Relaxed surfaces of BaPd5Sb4 (P4/n)

Miller indices refer to the conventional cell with roughly a = 10.3 Å, c = 4.6 Å. A slab's termination, or an adsorbate's site, needn't be the most stable one. Unless it was free, the lattice is the bulk crystal's, which may come from another functional.

A (210) slab (6 Ba, 30 Pd and 24 Sb atoms), relaxed in r2SCAN with the first 24 atoms held:
60
Lattice="4.5744 0 0 0 23.0373 0 0 0 29.6263" pbc="T T F"
Pd 1.119 19.258 12.375
Sb 3.373 13.298 12.507
Sb 1.201 16.647 12.511
Pd 1.119 6.523 12.815
Ba 1.12 10.367 13.139
Pd 0 21.885 13.139
Pd 1.119 14.211 13.462
Sb 1.201 4.087 13.766
Sb 3.373 7.436 13.77
Pd 1.119 1.475 13.902
Pd 3.455 3.132 14.679
Sb 3.373 0.521 14.815
Sb 1.201 20.209 14.811
Pd 3.455 13.434 15.119
Pd 0 5.759 15.442
Ba 3.454 17.278 15.442
Pd 3.455 21.122 15.766
Sb 3.373 10.998 16.069
Sb 1.201 14.347 16.073
Pd 3.455 8.386 16.206
Pd 1.119 10.043 16.983
Sb 3.373 4.083 17.115
Sb 1.201 7.432 17.119
Pd 1.119 20.345 17.423
Sb 3.621 22.838 7.802
Ba 1.334 20.21 8.747
Pd 1.327 0.427 8.873
Sb 4.272 17.115 9.1
Pd 1.238 10.907 9.398
Sb 1.35 13.5 9.361
Pd 2.01 16.033 9.713
Sb 3.496 9.659 9.932
Pd 3.568 12.336 10.142
Sb 1.171 5.783 10.298
Pd 3.61 22.669 10.432
Pd 1.18 8.419 10.472
Pd 4.357 15.043 10.912
Ba 3.509 3.157 11.031
Pd 3.446 6.914 11.127
Sb 1.336 0.436 11.477
Sb 3.393 20.25 11.476
Pd 3.445 17.657 11.592
Ba 1.102 1.181 17.502
Pd 0.139 12.644 17.666
Pd 1.093 4.928 18.148
Sb 3.337 21.428 18.332
Pd 0.993 15.292 18.486
Sb 1.04 17.975 18.6
Pd 2.478 11.695 18.879
Pd 3.309 16.861 19.065
Sb 3.229 14.226 19.288
Sb 0.198 10.563 19.448
Pd 3.376 3.683 19.727
Ba 3.395 7.235 19.7
Pd 0.134 20.046 20.019
Pd 3.428 0.178 20.235
Pd 1.142 1.886 20.689
Sb 1.087 4.554 20.794
Sb 1.157 22.206 21.098
Sb 3.436 2.191 21.988

A (210) slab (6 Ba, 30 Pd and 24 Sb atoms), relaxed in r2SCAN with the first 20 atoms held:
60
Lattice="4.5744 0 0 0 23.0373 0 0 0 28.8454" pbc="T T F"
Pd 1.119 5.436 12.507
Sb 1.201 2.825 12.644
Sb 3.373 22.513 12.64
Pd 1.119 15.738 12.948
Pd 0 8.063 13.271
Ba 1.12 19.582 13.271
Pd 1.119 0.389 13.594
Sb 1.201 13.302 13.898
Sb 3.373 16.651 13.902
Pd 1.119 10.69 14.034
Pd 3.455 12.347 14.811
Sb 1.201 6.387 14.943
Sb 3.373 9.736 14.947
Pd 3.455 22.649 15.251
Ba 3.454 3.456 15.575
Pd 0 14.974 15.575
Pd 3.455 7.3 15.898
Sb 1.201 0.525 16.206
Sb 3.373 20.213 16.202
Pd 3.455 17.601 16.338
Sb 1.555 11.348 6.932
Sb 3.648 9.473 7.878
Ba 1.27 6.725 8.923
Pd 1.364 13.063 8.903
Pd 1.295 10.126 9.208
Sb 4.319 3.444 9.318
Sb 1.367 22.828 9.444
Pd 1.248 20.243 9.477
Pd 2.04 2.305 9.856
Sb 3.504 18.984 9.998
Pd 3.577 21.658 10.225
Sb 1.193 15.165 10.38
Pd 1.191 17.754 10.515
Pd 3.672 8.884 10.576
Pd 4.366 1.262 11.044
Ba 3.59 12.397 10.963
Pd 3.46 16.293 11.26
Sb 3.394 6.43 11.57
Sb 1.436 9.568 11.726
Pd 3.45 3.845 11.812
Pd 1.124 19.193 17.034
Sb 3.138 13.469 17.119
Sb 1.18 16.607 17.275
Pd 1.114 6.744 17.586
Pd 0.208 21.775 17.802
Ba 0.984 10.64 17.882
Pd 3.384 5.283 18.33
Pd 0.903 14.154 18.27
Sb 3.381 7.872 18.465
Pd 0.997 1.379 18.62
Sb 1.07 4.053 18.847
Pd 2.535 20.733 18.989
Sb 3.207 0.21 19.401
Pd 3.327 2.794 19.369
Sb 0.256 19.593 19.528
Pd 3.28 12.911 19.638
Pd 3.211 9.974 19.943
Ba 3.304 16.313 19.923
Sb 0.926 13.564 20.967
Sb 3.019 11.689 21.913

A (121) slab (8 Ba, 40 Pd and 32 Sb atoms), relaxed in r2SCAN with the first 32 atoms held:
80
Lattice="11.2725 0 0 3.7125 13.2688 0 0 0 29.18" pbc="T T F"
Pd 12.631 11.928 12.155
Sb 7.633 4.764 12.688
Sb 3.9 11.465 12.77
Sb 10.969 2.156 12.897
Sb 4.016 3.114 13.036
Ba 11.229 5.939 12.95
Sb 7.236 8.857 12.98
Sb 11.461 9.681 12.954
Ba 7.468 12.599 12.983
Sb 7.352 0.505 13.246
Sb 3.525 7.073 13.164
Pd 6.067 6.61 13.778
Pd 8.623 2.683 13.927
Pd 4.823 9.289 13.892
Pd 1.792 2.867 14.392
Pd 9.304 9.529 14.427
Pd 3.777 5.037 14.788
Pd 11.25 11.643 14.753
Pd 8.219 5.221 15.253
Pd 4.458 11.883 15.288
Pd 10.775 1.293 15.402
Sb 9.49 7.399 15.934
Sb 2.044 0.831 16.016
Sb 1.553 4.79 16.144
Ba 5.612 1.965 16.229
Ba 13.086 8.573 16.197
Sb 9.093 11.491 16.226
Sb 13.318 12.316 16.2
Sb 5.872 5.748 16.283
Sb 5.381 9.707 16.41
Sb 9.208 3.14 16.492
Pd 7.923 9.245 17.025
Sb 8.961 6.252 9.093
Sb 6.228 2.23 9.219
Sb 2.034 4 9.247
Sb 1.831 0.933 9.288
Ba 9.867 2.706 9.561
Sb 12.541 8.19 9.641
Sb 8.938 11.632 9.552
Sb 12.999 12.477 9.584
Pd 11.45 5.741 9.719
Ba 5.58 9.982 10.002
Pd 7.188 4.493 10.081
Pd 4.243 0.828 10.207
Pd 11.402 10.466 10.205
Sb 5.233 6.341 10.299
Pd 4.305 3.806 10.47
Pd 6.982 0.1 10.571
Pd 10.134 8.004 10.712
Pd 2.706 6.287 10.774
Pd 0.057 0.154 11.075
Pd 7.579 6.958 11.285
Pd 1.963 2.379 11.516
Pd 9.044 10.21 11.715
Pd 2.598 9.171 11.83
Pd 6.351 2.524 12.009
Pd 10.49 5.38 17.171
Pd 6.683 12.002 17.35
Pd 11.51 10.963 17.465
Pd 3.606 5.525 17.664
Pd 9.262 0.946 17.895
Pd 5.511 7.75 18.105
Pd 2.863 1.617 18.406
Pd 10.42 13.169 18.468
Pd 9.859 7.804 18.609
Pd 1.264 4.098 18.71
Sb 11.608 1.563 18.881
Pd 12.598 7.076 18.973
Pd 9.152 10.707 18.975
Pd 9.653 3.411 19.099
Ba 3.701 11.191 19.178
Pd 5.391 2.163 19.461
Sb 8.013 12.983 19.539
Ba 6.974 5.198 19.619
Sb 7.555 8.695 19.596
Sb 11.616 9.541 19.628
Sb 3.535 3.903 19.933
Sb 3.738 6.971 19.892
Sb 10.614 5.673 19.961
Sb 7.88 1.651 20.087

A (310) slab (8 Ba, 40 Pd and 32 Sb atoms), relaxed in r2SCAN with the first 34 atoms held:
80
Lattice="4.5744 0 0 0 32.5797 0 0 0 28.8319" pbc="T T F"
Pd 1.119 9.009 12.285
Pd 3.455 25.298 12.285
Sb 1.201 11.613 12.52
Sb 3.373 27.903 12.52
Sb 1.201 4.62 12.577
Sb 3.373 20.91 12.577
Ba 3.454 1.629 12.787
Ba 1.12 17.919 12.787
Sb 3.373 14.928 12.997
Sb 1.201 31.218 12.997
Sb 3.373 7.935 13.054
Sb 1.201 24.225 13.054
Pd 3.455 10.539 13.289
Pd 1.119 26.829 13.289
Pd 3.455 5.389 13.651
Pd 1.119 21.679 13.651
Pd 0 13.032 14.416
Pd 0 29.322 14.416
Pd 1.119 4.385 15.181
Pd 3.455 20.675 15.181
Pd 3.455 15.525 15.543
Pd 1.119 31.814 15.543
Sb 1.201 1.839 15.778
Sb 3.373 11.136 15.835
Sb 3.373 18.129 15.778
Sb 1.201 27.425 15.835
Ba 1.12 8.145 16.045
Ba 3.454 24.435 16.045
Sb 3.373 5.154 16.255
Sb 1.201 14.451 16.312
Sb 1.201 21.444 16.255
Sb 3.373 30.74 16.312
Pd 3.455 0.765 16.547
Pd 1.119 17.055 16.547
Sb 3.828 17.664 8.532
Pd 1.275 23.524 8.915
Pd 3.316 2.642 9.194
Sb 1.037 15.352 9.345
Sb 3.439 29.978 9.361
Sb 3.182 5.226 9.463
Sb 1.49 20.889 9.503
Sb 1.07 1.337 9.555
Pd 1.547 18.137 9.69
Sb 3.513 24.514 9.703
Sb 0.163 8.907 9.801
Ba 1.178 27.265 9.843
Pd 3.399 0.01 9.876
Ba 3.405 12.336 10.036
Pd 0.974 3.972 10.109
Pd 2.449 7.675 10.16
Pd 3.792 19.797 10.238
Pd 1.148 30.993 10.301
Pd 3.3 15.815 10.547
Pd 0.128 6.543 11.232
Pd 0.165 22.609 11.184
Pd 1.089 14.297 11.842
Pd 3.462 30.483 11.947
Pd 1.113 11.871 16.885
Pd 3.485 28.056 16.99
Pd 4.447 3.23 17.6
Pd 4.409 19.745 17.648
Pd 1.275 26.538 18.285
Pd 3.426 11.36 18.531
Pd 0.782 22.557 18.594
Pd 2.125 2.099 18.672
Pd 3.601 5.802 18.723
Ba 1.169 30.017 18.796
Sb 4.411 0.867 19.031
Pd 1.176 9.764 18.956
Ba 3.396 15.089 18.989
Sb 1.061 17.839 19.128
Pd 3.027 24.217 19.142
Sb 3.505 8.437 19.276
Sb 3.085 21.464 19.329
Sb 1.392 4.548 19.369
Sb 1.135 12.376 19.47
Sb 3.537 27.002 19.486
Pd 1.258 7.131 19.638
Pd 3.299 18.829 19.917
Sb 0.746 24.69 20.3

A (100) slab (4 Ba, 20 Pd and 16 Sb atoms), relaxed in r2SCAN with the first 12 atoms held:
40
Lattice="9.1487 0 0 4.5744 10.3026 0 0 0 26.1026" pbc="T T F"
Pd 8.029 9.735 11.194
Pd 12.604 9.735 11.194
Sb 3.373 5.479 12.305
Sb 7.947 5.479 12.305
Ba 5.695 2.576 13.051
Ba 10.269 2.576 13.051
Pd 4.574 7.727 13.051
Pd 9.149 7.727 13.051
Sb 7.947 9.975 13.798
Sb 12.522 9.975 13.798
Pd 3.455 5.719 14.909
Pd 8.029 5.719 14.909
Sb 10.473 5.399 8.512
Ba 7.882 7.563 8.485
Sb 5.766 3.643 9.029
Pd 10.313 2.934 9.082
Pd 1.168 0.279 9.716
Pd 8.166 4.546 9.84
Pd 3.361 4.446 9.928
Pd 5.744 0.914 9.964
Sb 3.285 1.778 10.062
Sb 8.186 1.818 10.072
Sb 5.688 8.296 10.788
Sb 10.352 8.614 10.841
Pd 5.715 5.632 10.949
Pd 10.279 6.024 11.033
Sb 6.082 7.379 15.114
Pd 10.245 9.527 15.059
Pd 5.661 9.987 15.094
Sb 10.322 6.895 15.256
Pd 3.434 1.178 15.927
Pd 10.317 4.218 15.894
Pd 7.829 1.057 15.993
Pd 5.652 2.733 16.365
Pd 5.712 5.415 16.623
Sb 7.917 3.872 16.898
Sb 1.057 1.661 16.962
Sb 3.502 4.017 17.049
Ba 12.743 8.244 17.335
Sb 5.539 0.395 17.354

A (130) slab (8 Ba, 40 Pd and 32 Sb atoms), relaxed in r2SCAN with the first 26 atoms held:
80
Lattice="4.5744 0 0 0 32.5797 0 0 0 28.8319" pbc="T T F"
Sb 3.373 2.519 12.784
Pd 0 4.887 12.787
Sb 3.373 7.255 12.79
Sb 1.201 18.809 12.784
Pd 0 21.177 12.787
Sb 1.201 23.545 12.79
Pd 3.455 13.343 13.648
Pd 1.119 29.633 13.648
Sb 1.201 14.664 13.677
Sb 3.373 30.953 13.677
Pd 1.119 2.49 14.105
Pd 3.455 18.779 14.105
Ba 1.12 9.774 14.416
Ba 3.454 26.064 14.416
Pd 3.455 0.768 14.727
Pd 1.119 17.058 14.727
Sb 1.201 4.884 15.155
Pd 3.455 6.205 15.184
Sb 3.373 21.174 15.155
Pd 1.119 22.495 15.184
Sb 1.201 0.739 16.048
Sb 3.373 12.293 16.042
Pd 0 14.661 16.045
Sb 3.373 17.029 16.048
Sb 1.201 28.582 16.042
Pd 0 30.951 16.045
Sb 0.929 17.646 8.399
Ba 1.054 22.432 8.52
Sb 0.7 14.574 8.726
Sb 3.535 1.227 8.785
Pd 3.231 18.817 8.833
Pd 1.25 2.393 9.123
Sb 3.474 30.936 9.13
Sb 3.419 24.951 9.236
Pd 2.96 13.553 9.512
Sb 1.468 9.226 9.88
Pd 1.188 29.954 9.9
Pd 0.724 11.681 10.042
Pd 0.958 19.546 10.297
Pd 3.548 3.417 10.383
Sb 1.288 4.729 10.447
Sb 3.25 20.881 10.518
Pd 1.147 25.134 10.675
Pd 3.455 26.749 11.114
Ba 3.233 16.483 11.201
Pd 3.777 9.34 11.258
Pd 0.559 13.97 11.326
Pd 3.451 23.465 11.403
Ba 1.155 0.115 11.516
Pd 1.116 7.2 11.467
Sb 3.047 11.866 11.48
Pd 3.47 29.516 11.527
Sb 1.17 27.942 11.597
Sb 3.404 7.895 17.235
Ba 3.419 3.143 17.316
Pd 1.105 6.321 17.305
Pd 1.123 12.373 17.429
Sb 1.527 23.972 17.352
Pd 3.458 28.638 17.365
Pd 4.016 21.867 17.506
Ba 1.342 19.354 17.631
Pd 0.797 26.498 17.574
Pd 1.12 9.089 17.718
Pd 3.427 10.703 18.157
Sb 1.324 14.957 18.314
Sb 3.286 31.108 18.384
Pd 1.026 32.421 18.449
Pd 3.616 16.292 18.535
Pd 3.851 24.157 18.79
Pd 3.387 5.884 18.932
Sb 3.107 26.612 18.952
Pd 1.615 22.284 19.32
Sb 1.155 10.887 19.596
Pd 3.324 0.865 19.709
Sb 1.101 4.902 19.702
Sb 1.04 2.031 20.047
Pd 1.343 17.021 19.999
Sb 3.874 21.264 20.105
Ba 3.52 13.406 20.312
Sb 3.645 18.191 20.433

A (111) slab (6 Ba, 30 Pd and 24 Sb atoms), relaxed in r2SCAN with the first 23 atoms held:
60
Lattice="11.2725 0 0 1.8563 11.1186 0 0 0 27.3251" pbc="T T F"
Ba 4.751 4.024 11.677
Pd 7.358 7.422 11.661
Pd 2.106 0.593 11.774
Sb 1.183 3.001 12.212
Pd 2.916 7.383 12.159
Sb 8.744 1.241 12.557
Pd 9.914 3.623 12.665
Pd 5.206 9.182 12.665
Sb 4.519 0.445 12.773
Sb 2.664 9.804 13.118
Pd 0.931 5.422 13.171
Pd 11.158 1.094 13.556
Pd 7.762 5.382 13.67
Ba 10.369 8.781 13.653
Pd 6.676 1.02 14.138
Sb 6.773 7.735 14.247
Sb 3.155 6.054 14.396
Sb 10.108 5.179 14.808
Sb 6.491 3.498 14.957
Pd 6.587 10.212 15.067
Pd 5.502 5.85 15.535
Ba 2.895 2.452 15.551
Pd 2.106 10.139 15.648
Sb 3.042 3.672 8.415
Sb 2.192 0.109 8.755
Sb 6.527 1.603 8.797
Sb 10.249 3.616 8.773
Ba 11.631 11.028 9.28
Pd 4.115 1.655 9.746
Pd 1.156 2.388 9.658
Pd 3.046 5.828 9.8
Sb 8.483 9.365 9.81
Sb 12.455 7.629 10.108
Pd 6.033 9.998 10.214
Pd 8.259 2.749 10.385
Sb 5.026 7.506 10.428
Pd 3.115 9.422 10.366
Pd 11.574 5.048 10.5
Pd 9.999 7.477 10.683
Sb 8.704 5.261 11.055
Pd 6.581 0.55 11.208
Sb 10.548 1.45 16
Pd 1.038 5.96 16.088
Pd 8.102 2.112 16.439
Pd 3.347 7.636 16.489
Sb 4.485 10.027 16.685
Pd 10.829 10.47 16.717
Sb 6.489 0.085 16.761
Pd 6.189 8.068 16.904
Pd 10.412 3.852 17.069
Pd 3.529 5.004 17.394
Sb 12.294 8.397 17.399
Pd 5.686 3.072 17.541
Ba 9.086 7.213 17.576
Pd 4.131 0.688 17.76
Sb 5.934 5.737 18.254
Sb 8.152 3.775 18.5
Sb 1.172 4.626 18.504
Ba 0.558 0.638 18.97
Sb 3.492 2.849 19.125
